Relaxed point defects in TePb3Se2 (P-3m1)

Each is one defect in a periodic cell, named by the atoms that it adds and removes. Nearby atoms may have rearranged, and its site needn't be the most stable one. Unless it was free, the lattice is the bulk crystal's, which may come from another functional.

One Se vacancy (Pb27Se17Te9, charge +2), relaxed in r2SCAN+rVV10:
53
Lattice="6.6372 -3.832 -10.8203 0 7.664 -10.8203 6.6372 3.832 10.8203" pbc="T T T"
Se 6.628 1.316 -17.955
Se 4.415 5.115 -17.941
Se 8.835 5.12 -17.943
Pb 6.629 3.675 -16.306
Pb 6.624 1.224 -12.765
Pb 4.293 5.026 -12.705
Pb 9.001 5.02 -12.656
Te 6.634 3.845 -10.858
Te 0.016 7.66 -10.815
Pb 6.616 -1.275 -8.88
Pb 8.775 2.549 -8.879
Pb 4.499 2.567 -8.864
Pb 11.018 6.441 -8.878
Pb 2.268 6.462 -8.872
Pb 6.644 6.378 -8.841
Se 4.423 5.126 -7.152
Se 8.87 5.1 -7.16
Se 6.621 8.941 -7.153
Se 2.241 1.261 -7.132
Se 6.634 1.283 -7.12
Se 11.031 1.266 -7.134
Pb 4.26 0.081 -5.501
Pb 8.989 0.088 -5.482
Pb 2.25 3.855 -5.364
Pb 6.636 3.853 -5.422
Pb 11.027 3.852 -5.371
Pb 8.82 7.639 -5.429
Pb 4.438 7.653 -5.409
Se 4.433 2.566 -3.697
Se 8.868 2.56 -3.686
Se 2.202 6.382 -3.681
Se 6.636 6.391 -3.663
Se 11.063 6.375 -3.687
Pb 2.18 1.286 -1.957
Pb 4.391 5.093 -2.003
Pb 8.868 5.097 -2.014
Pb 6.63 8.964 -2
Pb 11.102 1.307 -1.942
Pb 6.643 1.443 -1.879
Te 4.449 -0.012 -0.038
Te 8.839 0.004 -0.043
Te 2.22 3.823 0.003
Te 6.642 3.852 -0.006
Te 11.032 3.851 0.013
Te 4.451 7.655 0.008
Te 8.841 7.655 -0.011
Pb 4.387 2.471 1.945
Pb 8.869 2.484 1.957
Pb 6.648 6.387 2.029
Pb 6.632 3.782 5.453
Se 8.848 2.547 7.127
Se 4.43 2.571 7.144
Se 6.654 6.384 7.099

One Te vacancy (Pb27Se18Te8, charge +2), relaxed in r2SCAN+rVV10:
53
Lattice="6.6372 -3.832 -10.8203 0 7.664 -10.8203 6.6372 3.832 10.8203" pbc="T T T"
Se 6.641 1.269 -17.978
Se 4.431 5.103 -17.982
Se 8.859 5.11 -17.979
Pb 6.638 3.825 -16.212
Pb 6.642 1.313 -12.779
Pb 4.447 5.093 -12.769
Pb 8.811 5.079 -12.783
Te 4.464 -0.047 -10.828
Te 6.631 3.833 -10.78
Te 11.073 3.858 -10.824
Te 8.905 7.65 -10.828
Pb 4.367 2.519 -8.93
Pb 8.88 2.531 -8.908
Pb 6.638 6.442 -8.922
Pb 6.646 -1.148 -8.743
Pb 2.357 6.303 -8.721
Pb 10.953 6.307 -8.749
Se 6.625 1.263 -7.157
Se 8.859 5.124 -7.155
Se 2.207 1.263 -7.134
Se 11.039 1.292 -7.124
Se 4.417 5.111 -7.147
Se 6.648 8.946 -7.132
Pb 4.373 -0.079 -5.413
Pb 8.87 -0.061 -5.412
Pb 2.146 3.82 -5.417
Pb 6.634 3.828 -5.414
Pb 11.127 3.839 -5.413
Pb 4.395 7.716 -5.415
Pb 8.888 7.734 -5.411
Se 6.626 -1.283 -3.693
Se 4.415 2.539 -3.667
Se 8.859 2.549 -3.682
Se 2.237 6.371 -3.7
Se 6.646 6.398 -3.671
Se 11.065 6.4 -3.691
Pb 2.319 1.352 -2.075
Pb 10.916 1.353 -2.108
Pb 6.617 8.803 -2.08
Pb 6.636 1.214 -1.906
Pb 4.385 5.126 -1.916
Pb 8.901 5.138 -1.899
Te 4.372 0.013 0.004
Te 2.198 3.805 -0.001
Te 6.643 3.828 -0.043
Te 8.807 7.708 -0.001
Pb 8.82 2.563 1.942
Pb 4.455 2.579 1.957
Pb 6.623 6.344 1.951
Pb 6.627 3.832 5.383
Se 4.411 2.549 7.149
Se 8.843 2.559 7.159
Se 6.635 6.396 7.153

One Pb vacancy (Pb26Se18Te9, charge -2), relaxed in r2SCAN+rVV10:
53
Lattice="6.6372 -3.832 -10.8203 0 7.664 -10.8203 6.6372 3.832 10.8203" pbc="T T T"
Pb 6.635 1.331 -12.859
Pb 4.483 5.08 -12.871
Pb 8.795 5.068 -12.862
Te 4.473 -0.009 -10.824
Te 8.812 0.017 -10.833
Te 6.64 3.836 -10.814
Te 2.232 3.861 -10.828
Te 11.034 3.864 -10.838
Te 4.413 7.636 -10.825
Te 8.887 7.637 -10.826
Pb 4.398 2.523 -8.874
Pb 8.872 2.538 -8.866
Pb 6.64 6.415 -8.874
Pb 6.633 -1.341 -8.793
Pb 2.163 6.416 -8.79
Pb 11.117 6.42 -8.796
Se 6.628 1.282 -7.159
Se 4.443 5.106 -7.16
Se 8.851 5.123 -7.154
Se 2.223 1.279 -7.123
Se 11.036 1.296 -7.109
Se 6.651 8.94 -7.12
Pb 4.45 -0.058 -5.418
Pb 8.83 -0.047 -5.422
Pb 6.643 3.826 -5.399
Pb 2.186 3.883 -5.417
Pb 11.09 3.885 -5.42
Pb 4.358 7.643 -5.417
Pb 8.906 7.663 -5.415
Se 6.64 -1.225 -3.67
Se 8.879 2.543 -3.731
Se 4.426 2.562 -3.716
Se 2.288 6.351 -3.654
Se 6.638 6.391 -3.716
Se 11.025 6.364 -3.671
Pb 6.633 1.25 -1.963
Pb 2.242 1.3 -1.966
Pb 11.037 1.283 -1.975
Pb 4.4 5.118 -1.967
Pb 8.874 5.129 -1.96
Pb 6.633 8.9 -1.964
Te 6.638 3.833 -0.004
Pb 4.403 2.534 1.946
Pb 6.648 6.418 1.943
Pb 8.871 2.535 1.956
Se 10.999 1.316 3.639
Se 2.259 1.3 3.656
Se 6.641 8.892 3.652
Pb 6.632 3.825 5.382
Se 4.437 2.55 7.139
Se 8.84 2.57 7.14
Se 6.66 6.391 7.141
Te 6.644 3.835 10.788

One interstitial Se atom (Pb27Se19Te9, charge -2), loosely relaxed in r2SCAN+rVV10:
55
Lattice="6.6372 -3.832 -10.8203 0 7.664 -10.8203 6.6372 3.832 10.8203" pbc="T T T"
Se 6.667 3.816 -18.79
Pb 6.51 3.896 -16.027
Se 8.807 2.579 -14.529
Pb 6.634 1.258 -12.769
Pb 4.416 5.109 -12.75
Pb 8.865 5.12 -12.772
Te 6.657 3.822 -10.799
Pb 2.258 6.355 -9.047
Pb 4.423 2.549 -8.85
Pb 6.718 -1.18 -8.84
Pb 8.855 2.551 -8.838
Pb 11.023 6.261 -8.836
Pb 6.646 6.389 -8.846
Se 4.391 5.129 -7.195
Se 2.208 1.284 -7.12
Se 6.648 1.306 -7.124
Se 8.836 5.089 -7.124
Se 6.629 8.943 -7.122
Pb 4.379 0.028 -5.374
Pb 8.893 0.022 -5.39
Pb 2.187 3.825 -5.414
Pb 11.064 3.776 -5.387
Pb 6.599 3.851 -5.391
Pb 4.413 7.692 -5.422
Pb 8.802 7.687 -5.378
Se 4.474 2.601 -3.695
Se 8.804 2.58 -3.693
Se 6.621 6.333 -3.699
Se 6.663 -1.207 -3.635
Se 11.005 6.327 -3.633
Pb 2.243 1.288 -2.024
Pb 6.669 1.315 -1.982
Pb 11.052 1.287 -1.999
Pb 4.441 5.1 -2.022
Pb 8.821 5.057 -1.987
Pb 6.641 8.912 -2.024
Te 6.616 3.844 -0.097
Te 8.853 7.583 -0.052
Te 4.495 0.033 -0.047
Te 8.886 0.018 0.004
Te 2.257 3.839 -0.035
Te 11.057 3.801 -0.002
Te 4.448 7.625 -0.033
Pb 4.487 2.589 1.971
Pb 8.807 2.579 1.957
Pb 6.636 6.314 1.972
Se 4.462 5.087 3.7
Se 2.547 1.546 3.769
Se 10.694 1.495 3.825
Se 6.576 8.516 3.776
Pb 6.642 3.83 5.426
Se 4.434 2.541 7.136
Se 6.656 6.388 7.14
Se 8.876 2.541 7.159
Te 6.668 3.819 10.414

One interstitial Se atom (Pb27Se19Te9, charge -1, atomic moments summing to 0.6 μB), loosely relaxed in r2SCAN+rVV10:
55
Lattice="6.6372 -3.832 -10.8203 0 7.664 -10.8203 6.6372 3.832 10.8203" pbc="T T T"
Se 7.23 3.464 -18.332
Pb 6.427 3.958 -15.745
Se 8.773 2.595 -14.487
Pb 6.6 1.234 -12.725
Pb 4.366 5.148 -12.731
Pb 8.87 5.168 -12.73
Te 8.804 -0.008 -10.805
Te 6.624 3.842 -10.828
Te 11.052 3.882 -10.809
Pb 2.502 6.227 -9.236
Pb 4.435 2.486 -8.889
Pb 8.828 2.558 -8.884
Pb 6.705 6.419 -8.889
Pb 6.641 -1.437 -8.798
Pb 11.189 6.439 -8.793
Se 6.622 1.25 -7.193
Se 4.43 5.104 -7.239
Se 8.87 5.148 -7.192
Se 2.202 1.301 -7.122
Se 11.069 1.274 -7.142
Se 6.609 8.937 -7.118
Pb 6.623 3.828 -5.455
Pb 4.359 7.652 -5.453
Pb 4.396 0.063 -5.397
Pb 8.871 0.061 -5.425
Pb 11.015 3.78 -5.413
Pb 2.195 3.902 -5.448
Pb 8.777 7.649 -5.399
Se 4.415 2.663 -3.751
Se 8.804 2.58 -3.738
Se 6.55 6.351 -3.742
Se 6.644 -1.117 -3.598
Se 10.929 6.308 -3.595
Pb 2.23 1.326 -2.022
Pb 11.102 1.26 -2.014
Pb 6.698 1.354 -2
Pb 8.806 5.021 -1.999
Pb 6.604 8.899 -2.02
Pb 4.38 5.129 -1.934
Te 4.541 0.105 -0.109
Te 6.589 3.852 -0.077
Te 8.825 7.519 -0.105
Te 8.909 0.044 -0.003
Te 11.05 3.759 -0.002
Pb 4.464 2.646 1.967
Pb 8.805 2.585 1.99
Pb 6.581 6.297 1.953
Se 10.826 1.421 3.749
Se 2.439 1.622 3.676
Se 6.442 8.546 3.677
Pb 6.647 3.831 5.423
Se 4.429 2.524 7.111
Se 8.845 2.568 7.141
Se 6.664 6.402 7.116
Te 6.669 3.824 10.581

One interstitial Te atom (Pb27Se18Te10, charge -2), loosely relaxed in r2SCAN+rVV10:
55
Lattice="6.6372 -3.832 -10.8203 0 7.664 -10.8203 6.6372 3.832 10.8203" pbc="T T T"
Te 6.634 3.839 -18.819
Pb 6.493 3.907 -15.887
Se 8.804 2.581 -14.518
Se 2.261 6.357 -14.465
Pb 6.64 1.257 -12.757
Pb 8.873 5.116 -12.76
Pb 4.426 5.1 -12.726
Te 6.674 3.812 -10.778
Pb 2.359 6.292 -9.119
Pb 6.719 -1.001 -8.907
Pb 10.875 6.172 -8.906
Pb 8.869 2.544 -8.822
Pb 4.425 2.554 -8.842
Pb 6.643 6.387 -8.836
Se 4.393 5.126 -7.203
Se 2.211 1.285 -7.106
Se 6.649 1.34 -7.092
Se 8.812 5.071 -7.095
Se 6.63 8.938 -7.112
Pb 4.375 0.019 -5.36
Pb 8.899 0.016 -5.377
Pb 2.162 3.825 -5.422
Pb 11.076 3.775 -5.376
Pb 6.586 3.861 -5.379
Pb 4.398 7.715 -5.43
Pb 8.81 7.695 -5.366
Se 0.026 2.56 -3.679
Se 4.464 2.594 -3.706
Se 8.807 2.579 -3.71
Se 6.62 6.35 -3.712
Se 6.674 -1.183 -3.605
Se 10.989 6.305 -3.603
Pb 4.458 5.092 -2.055
Pb 2.257 1.285 -2.031
Pb 6.664 1.348 -2.006
Pb 11.059 1.286 -1.995
Pb 8.785 5.042 -2.014
Pb 6.648 8.899 -2.031
Te 4.524 0.043 -0.064
Te 2.286 3.839 -0.052
Te 6.61 3.845 -0.087
Te 8.859 7.547 -0.07
Te 8.866 0.035 -0.012
Te 11.03 3.808 -0.022
Te 4.46 7.598 -0.048
Pb 4.503 2.585 1.978
Pb 8.806 2.58 1.964
Pb 6.647 6.302 1.981
Se 4.481 5.075 3.712
Se 10.66 1.517 3.842
Se 2.566 1.57 3.772
Se 6.569 8.491 3.778
Pb 6.652 3.825 5.443
Se 4.433 2.531 7.14
Te 6.683 3.81 10.347

One interstitial Pb atom (Pb28Se18Te9, charge +4), relaxed in r2SCAN+rVV10:
55
Lattice="6.6372 -3.832 -10.8203 0 7.664 -10.8203 6.6372 3.832 10.8203" pbc="T T T"
Pb 6.28 3.952 -19.046
Se 8.823 5.068 -17.969
Pb 6.71 3.848 -15.794
Pb 6.643 1.287 -12.735
Pb 4.475 5.113 -12.678
Pb 8.875 5.149 -12.744
Te 6.666 3.803 -10.776
Pb 6.718 -0.741 -9.052
Pb 10.568 6.006 -9.086
Pb 2.548 6.245 -8.978
Pb 4.391 2.584 -8.898
Pb 6.611 6.453 -8.892
Pb 8.877 2.526 -8.814
Se 4.458 5.074 -7.154
Se 2.226 1.265 -7.095
Se 6.633 1.277 -7.116
Se 11.04 1.265 -7.136
Se 0.02 5.073 -7.145
Se 8.825 5.076 -7.119
Se 6.63 8.906 -7.098
Se 10.792 9.046 -6.89
Pb 4.395 0.013 -5.355
Pb 8.925 -0.015 -5.372
Pb 6.627 3.843 -5.43
Pb 2.218 3.879 -5.424
Pb 11.151 3.852 -5.371
Pb 4.409 7.695 -5.429
Pb 8.811 7.694 -5.329
Se 4.501 2.602 -3.71
Se 8.832 2.553 -3.733
Se 6.605 6.286 -3.704
Se 4.42 10.174 -3.68
Se 6.646 -1.259 -3.616
Se 2.23 6.358 -3.615
Se 11.044 6.357 -3.645
Se 8.833 10.188 -3.649
Pb 4.47 5.081 -2.051
Pb 6.626 8.885 -2.058
Pb 2.253 1.331 -2.049
Pb 11.114 1.285 -2.004
Pb 6.69 1.374 -1.988
Pb 8.852 5.092 -1.969
Te 4.451 0.043 -0.054
Te 8.834 0.032 -0.026
Te 2.297 3.823 -0.033
Te 6.601 3.84 -0.004
Te 11.016 3.803 -0.02
Te 4.464 7.547 -0.024
Te 8.808 7.621 -0.036
Pb 4.503 2.557 2.033
Pb 8.823 2.598 2.012
Pb 6.71 6.357 2.03
Pb 6.663 3.852 5.431
Se 6.654 6.392 7.133
Te 6.771 3.725 10.487

One interstitial Pb atom (Pb28Se18Te9, charge +2), relaxed in r2SCAN+rVV10:
55
Lattice="6.6372 -3.832 -10.8203 0 7.664 -10.8203 6.6372 3.832 10.8203" pbc="T T T"
Se 8.626 5.059 -18.073
Se 6.641 1.269 -17.919
Se 4.436 5.098 -17.923
Pb 6.646 3.843 -16.24
Se 11.088 6.381 -14.221
Pb 6.563 1.315 -12.783
Pb 4.407 5.031 -12.806
Pb 8.865 5.119 -12.752
Te 8.791 0.032 -10.854
Te 6.601 3.821 -10.868
Te 2.236 3.813 -10.843
Te 11.062 3.838 -10.817
Te 4.433 7.586 -10.822
Te 8.869 7.653 -10.804
Te 13.265 7.657 -10.822
Pb 4.436 2.543 -8.965
Pb 6.571 -1.297 -8.888
Pb 8.84 2.606 -8.881
Pb 2.156 6.379 -8.854
Pb 6.694 6.357 -8.851
Pb 11.071 6.377 -8.845
Se 6.591 1.303 -7.15
Se 10.997 1.467 -7.23
Se 4.423 5.051 -7.151
Se 6.848 8.816 -7.223
Se 2.255 1.302 -7.144
Se 8.87 5.102 -7.109
Pb 4.432 0.001 -5.389
Pb 2.217 3.816 -5.388
Pb 6.637 3.818 -5.395
Pb 11.06 3.826 -5.426
Pb 8.873 7.644 -5.421
Pb 8.472 0.23 -5.292
Pb 4.393 7.157 -5.287
Se 2.226 -1.248 -3.679
Se 6.622 -1.247 -3.66
Se 4.443 2.548 -3.657
Se 8.809 2.553 -3.665
Se 6.607 6.365 -3.687
Se 11.051 6.39 -3.654
Se 0.055 2.554 -3.648
Se 2.241 6.339 -3.639
Pb 8.903 5.173 -1.997
Pb 2.241 1.274 -1.918
Pb 6.619 1.287 -1.92
Pb 11.057 1.267 -1.935
Pb 4.439 5.079 -1.916
Pb 6.649 8.931 -1.915
Te 11.033 3.873 -0.053
Te 6.71 3.86 -0.004
Pb 4.437 2.556 1.416
Pb 8.895 2.515 1.975
Pb 6.614 6.435 1.975
Pb 4.476 2.494 4.571
Pb 7.037 4.093 5.541

One interstitial Pb atom (Pb28Se18Te9, charge +1, atomic moments summing to 0.4 μB), relaxed in r2SCAN+rVV10:
55
Lattice="6.6372 -3.832 -10.8203 0 7.664 -10.8203 6.6372 3.832 10.8203" pbc="T T T"
Se 8.642 5.028 -18.074
Se 6.635 1.272 -17.933
Se 4.446 5.093 -17.921
Pb 6.646 3.844 -16.252
Se 11.07 6.39 -14.16
Pb 6.557 1.318 -12.807
Pb 4.404 5.029 -12.796
Pb 8.829 5.118 -12.749
Te 4.421 0.049 -10.862
Te 8.795 0.03 -10.858
Te 6.6 3.808 -10.862
Te 2.23 3.815 -10.834
Te 11.063 3.834 -10.816
Te 4.43 7.597 -10.83
Te 8.875 7.648 -10.802
Te 13.265 7.659 -10.825
Pb 4.429 2.553 -8.953
Pb 6.586 -1.311 -8.879
Pb 8.842 2.599 -8.881
Pb 2.144 6.381 -8.867
Pb 6.685 6.354 -8.875
Pb 11.068 6.375 -8.846
Se 6.854 8.809 -7.26
Se 2.272 1.296 -7.169
Se 6.601 1.293 -7.151
Se 11.019 1.488 -7.243
Se 4.434 5.048 -7.176
Se 8.876 5.096 -7.109
Pb 4.435 0.001 -5.398
Pb 2.218 3.823 -5.394
Pb 6.627 3.815 -5.402
Pb 11.05 3.821 -5.429
Pb 8.853 7.65 -5.433
Pb 8.502 0.208 -5.327
Pb 4.385 7.152 -5.293
Se 2.243 -1.259 -3.667
Se 6.602 -1.251 -3.666
Se 4.448 2.543 -3.653
Se 8.8 2.575 -3.666
Se 6.622 6.357 -3.678
Se 11.055 6.393 -3.676
Se 0.046 2.565 -3.626
Se 2.232 6.344 -3.619
Pb 8.905 5.171 -1.985
Pb 2.236 1.276 -1.913
Pb 6.628 1.279 -1.916
Pb 11.037 1.295 -1.929
Pb 4.434 5.08 -1.915
Pb 6.644 8.926 -1.914
Te 6.695 3.856 -0.012
Pb 4.398 2.57 1.476
Pb 8.895 2.519 1.951
Pb 6.613 6.435 1.959
Pb 4.515 2.504 4.647
Pb 7.062 4.107 5.54

Se in place of one Pb atom (Pb26Se19Te9, charge +2), relaxed in r2SCAN+rVV10:
54
Lattice="6.6372 -3.832 -10.8203 0 7.664 -10.8203 6.6372 3.832 10.8203" pbc="T T T"
Se 6.645 1.331 -17.921
Se 4.424 5.125 -17.941
Pb 6.552 3.822 -16.273
Se 4.463 2.603 -14.452
Pb 6.636 1.338 -12.903
Pb 8.823 5.082 -12.75
Pb 4.418 5.066 -12.744
Te 6.667 -3.726 -10.814
Te 8.835 0.003 -10.796
Te 2.259 3.882 -10.781
Te 6.685 3.852 -10.793
Te 4.635 -0.075 -10.727
Se 6.649 -1.358 -9.715
Pb 6.581 6.342 -8.903
Pb 4.416 2.568 -8.775
Pb 8.812 2.57 -8.772
Pb 2.203 6.293 -8.781
Pb 10.98 6.359 -8.775
Se 8.88 -2.521 -7.14
Se 2.258 1.319 -7.129
Se 6.677 1.339 -7.127
Se 11.099 1.339 -7.104
Se 4.445 5.136 -7.092
Se 8.874 5.157 -7.108
Se 6.685 8.975 -7.08
Pb 4.445 -0.091 -5.48
Pb 8.759 -0.092 -5.481
Pb 4.259 7.686 -5.474
Pb 2.12 3.748 -5.42
Pb 6.582 3.712 -5.436
Pb 11.049 3.754 -5.393
Pb 8.903 7.678 -5.437
Se 2.278 -1.203 -3.656
Se 6.688 -1.227 -3.665
Se 0.022 2.598 -3.616
Se 4.426 2.612 -3.633
Se 8.875 2.628 -3.625
Se 2.257 6.412 -3.642
Se 6.701 6.385 -3.554
Pb 2.282 1.235 -2.074
Pb 10.933 1.181 -2.085
Pb 4.415 5.118 -1.992
Pb 8.749 5.075 -1.987
Pb 6.614 8.848 -2.019
Pb 6.598 1.205 -1.924
Te 8.872 0.043 0.034
Te 4.411 0.054 0.044
Te 6.66 3.87 0.028
Te 4.482 7.729 -0.001
Pb 6.598 6.348 1.944
Pb 4.424 2.483 2.029
Pb 8.791 2.49 2.026
Pb 6.625 3.828 5.407
Se 4.492 2.57 7.146

Se in place of one Pb atom (Pb26Se19Te9, charge +1, atomic moments summing to 0.7 μB), relaxed in r2SCAN+rVV10:
54
Lattice="6.6372 -3.832 -10.8203 0 7.664 -10.8203 6.6372 3.832 10.8203" pbc="T T T"
Se 6.691 1.351 -17.938
Se 4.386 5.148 -17.872
Pb 6.563 3.793 -16.243
Se 4.502 2.621 -14.458
Pb 6.685 1.27 -12.818
Pb 4.388 5.06 -12.768
Pb 8.806 5.067 -12.754
Te 6.663 -3.699 -10.828
Te 2.265 3.895 -10.79
Te 6.68 3.887 -10.794
Te 11.121 3.929 -10.794
Te 4.621 -0.074 -10.719
Se 6.264 -1.585 -9.419
Pb 8.791 2.465 -8.852
Pb 6.614 6.343 -8.888
Pb 4.403 2.535 -8.798
Pb 2.204 6.312 -8.813
Pb 10.998 6.332 -8.801
Se 2.272 1.342 -7.127
Se 6.656 1.341 -7.132
Se 11.116 1.349 -7.107
Se 4.473 5.162 -7.134
Se 8.922 5.182 -7.146
Pb 8.749 -0.112 -5.497
Pb 4.273 7.647 -5.482
Pb 4.396 -0.094 -5.418
Pb 2.132 3.75 -5.41
Pb 6.572 3.699 -5.448
Pb 11.029 3.766 -5.418
Pb 8.867 7.62 -5.431
Se 6.71 -1.209 -3.657
Se 4.483 2.646 -3.662
Se 8.898 2.641 -3.66
Se 2.265 6.456 -3.66
Se 2.273 -1.166 -3.634
Se 0.049 2.626 -3.639
Se 6.767 6.442 -3.596
Pb 10.944 1.189 -2.095
Pb 2.28 1.294 -2.008
Pb 8.75 5.079 -2.02
Pb 6.603 8.81 -2.021
Pb 6.606 1.212 -1.932
Pb 4.389 5.077 -1.918
Te 4.464 0.063 0.03
Te 8.905 0.065 0.017
Te 2.289 3.897 -0.024
Te 6.714 3.891 0.017
Pb 4.358 2.511 1.954
Pb 8.771 2.483 2.016
Pb 6.59 6.333 1.953
Se 2.268 1.312 3.674
Se 6.683 1.342 3.719
Pb 6.621 3.782 5.41
Se 4.489 2.591 7.141

Pb in place of one Se atom (Pb28Se17Te9, charge -2), loosely relaxed in r2SCAN+rVV10:
54
Lattice="6.6372 -3.832 -10.8203 0 7.664 -10.8203 6.6372 3.832 10.8203" pbc="T T T"
Pb 6.633 3.848 -16.222
Pb 6.644 1.309 -12.791
Pb 8.8 5.12 -12.835
Pb 4.501 5.188 -12.803
Te 4.458 -0.019 -10.847
Te 8.853 0.021 -10.822
Te 6.636 3.838 -10.779
Te 8.844 7.669 -10.787
Pb 4.395 2.534 -8.878
Pb 8.882 2.577 -8.868
Pb 2.183 6.342 -8.873
Pb 6.626 6.388 -8.871
Pb 11.057 6.358 -8.874
Pb 6.652 -1.286 -8.844
Se 6.655 1.304 -7.2
Se 2.252 8.917 -7.205
Se 11.056 8.915 -7.193
Se 11.089 1.31 -7.144
Se 4.427 5.089 -7.129
Se 8.811 5.141 -7.115
Se 13.263 5.076 -7.15
Se 6.664 8.953 -7.126
Pb 4.467 -0.018 -5.412
Pb 8.836 -0.015 -5.41
Pb 2.185 3.799 -5.447
Pb 6.623 3.801 -5.411
Pb 11.054 3.838 -5.407
Pb 4.399 7.663 -5.428
Pb 8.871 7.689 -5.4
Pb 6.656 -1.284 -3.725
Se 4.398 2.581 -3.668
Se 8.864 2.569 -3.684
Se 2.25 6.343 -3.715
Se 6.651 6.383 -3.724
Se 11.064 6.374 -3.677
Se 13.265 2.566 -3.634
Pb 6.601 1.181 -1.996
Pb 11.022 1.241 -1.979
Pb 2.214 1.279 -1.966
Pb 4.441 5.114 -1.952
Pb 8.852 5.105 -1.965
Pb 6.64 8.928 -1.96
Te 4.394 0.025 0.048
Te 13.257 0 -0.007
Te 6.65 3.84 0.006
Te 4.44 7.66 0.004
Te 8.849 7.657 0.001
Pb 8.844 2.57 1.947
Pb 6.634 6.388 1.932
Pb 4.455 2.599 1.957
Se 8.806 5.138 3.631
Pb 6.65 3.849 5.381
Se 4.48 2.552 7.1
Se 8.822 2.574 7.155

Pb in place of one Se atom (Pb28Se17Te9, charge -1, atomic moments summing to 0.5 μB), loosely relaxed in r2SCAN+rVV10:
54
Lattice="6.6372 -3.832 -10.8203 0 7.664 -10.8203 6.6372 3.832 10.8203" pbc="T T T"
Se 6.647 1.261 -17.97
Se 4.43 5.085 -17.976
Pb 6.67 3.788 -16.26
Pb 6.636 1.289 -12.78
Pb 8.825 5.091 -12.814
Pb 4.451 5.17 -12.775
Te 4.446 -0.009 -10.835
Te 6.631 3.834 -10.803
Te 4.414 7.668 -10.803
Pb 4.412 2.534 -8.869
Pb 8.842 2.574 -8.883
Pb 2.211 6.376 -8.876
Pb 6.639 6.374 -8.867
Pb 11.03 6.391 -8.888
Pb 6.636 -1.279 -8.845
Se 6.662 1.305 -7.174
Se 2.239 8.937 -7.17
Se 4.426 5.107 -7.132
Se 8.834 5.125 -7.132
Se 6.657 8.947 -7.141
Pb 8.867 -0.003 -5.45
Pb 4.431 0.02 -5.423
Pb 2.205 3.79 -5.439
Pb 6.631 3.818 -5.421
Pb 11.039 3.833 -5.396
Pb 4.417 7.664 -5.416
Pb 8.858 7.677 -5.412
Pb 6.648 -1.275 -3.721
Se 4.424 2.58 -3.665
Se 8.862 2.571 -3.683
Se 2.238 6.357 -3.707
Se 6.649 6.388 -3.702
Se 11.071 6.373 -3.689
Pb 11.035 1.249 -1.974
Pb 2.195 1.273 -1.968
Pb 6.563 1.253 -1.952
Pb 4.427 5.121 -1.964
Pb 8.863 5.109 -1.984
Pb 6.635 8.935 -1.971
Te 8.845 0.007 0.011
Te 13.269 0 -0.001
Te 2.221 3.839 -0.004
Te 6.654 3.839 0.014
Te 4.444 7.659 0.014
Te 8.843 7.655 0.023
Pb 6.614 6.393 1.921
Pb 8.868 2.547 1.964
Pb 4.429 2.554 1.959
Se 8.797 5.145 3.625
Se 4.459 5.123 3.656
Pb 6.651 3.838 5.385
Se 4.471 2.564 7.116
Se 8.836 2.554 7.145
Se 6.636 6.396 7.163

Pb in place of one Te atom (Pb28Se18Te8, charge -2), loosely relaxed in r2SCAN+rVV10:
54
Lattice="6.6372 -3.832 -10.8203 0 7.664 -10.8203 6.6372 3.832 10.8203" pbc="T T T"
Se 6.617 1.28 -17.923
Se 4.388 5.134 -17.917
Se 8.837 5.126 -17.926
Pb 6.627 3.829 -16.245
Se 8.821 2.579 -14.48
Pb 6.62 1.227 -12.786
Pb 4.411 5.107 -12.794
Pb 8.879 5.135 -12.78
Te 6.655 3.825 -10.864
Te 8.847 0 -10.822
Te 2.252 3.802 -10.831
Te 11.058 3.832 -10.819
Te 4.462 7.647 -10.835
Pb 6.608 -1.426 -8.969
Pb 2.104 6.433 -8.965
Pb 11.173 6.477 -8.961
Pb 8.853 2.548 -8.875
Pb 4.463 2.567 -8.836
Pb 6.634 6.342 -8.849
Se 2.216 1.308 -7.152
Se 8.849 5.09 -7.153
Se 6.615 8.935 -7.155
Se 6.657 1.285 -7.147
Se 4.434 5.107 -7.148
Pb 4.454 0.044 -5.412
Pb 8.841 0.023 -5.415
Pb 2.241 3.835 -5.412
Pb 6.637 3.828 -5.414
Pb 11.024 3.815 -5.418
Pb 4.427 7.627 -5.412
Pb 8.817 7.613 -5.416
Se 6.661 -1.265 -3.673
Se 4.427 2.574 -3.677
Se 8.846 2.558 -3.679
Se 6.625 6.381 -3.678
Se 11.062 6.363 -3.677
Pb 6.63 1.311 -1.982
Pb 4.416 5.109 -1.951
Pb 8.805 5.081 -1.989
Pb 2.096 1.186 -1.866
Pb 11.162 1.217 -1.863
Pb 6.662 9.075 -1.86
Te 8.812 0.022 0.009
Te 6.62 3.841 0.037
Te 11.029 3.864 0.006
Pb 4.387 2.514 1.954
Pb 8.858 2.545 1.963
Pb 6.648 6.424 1.957
Se 4.456 5.09 3.654
Pb 6.638 3.819 5.419
Se 4.445 2.542 7.1
Se 8.89 2.532 7.087
Se 6.66 6.387 7.095
Pb 6.637 3.831 10.817
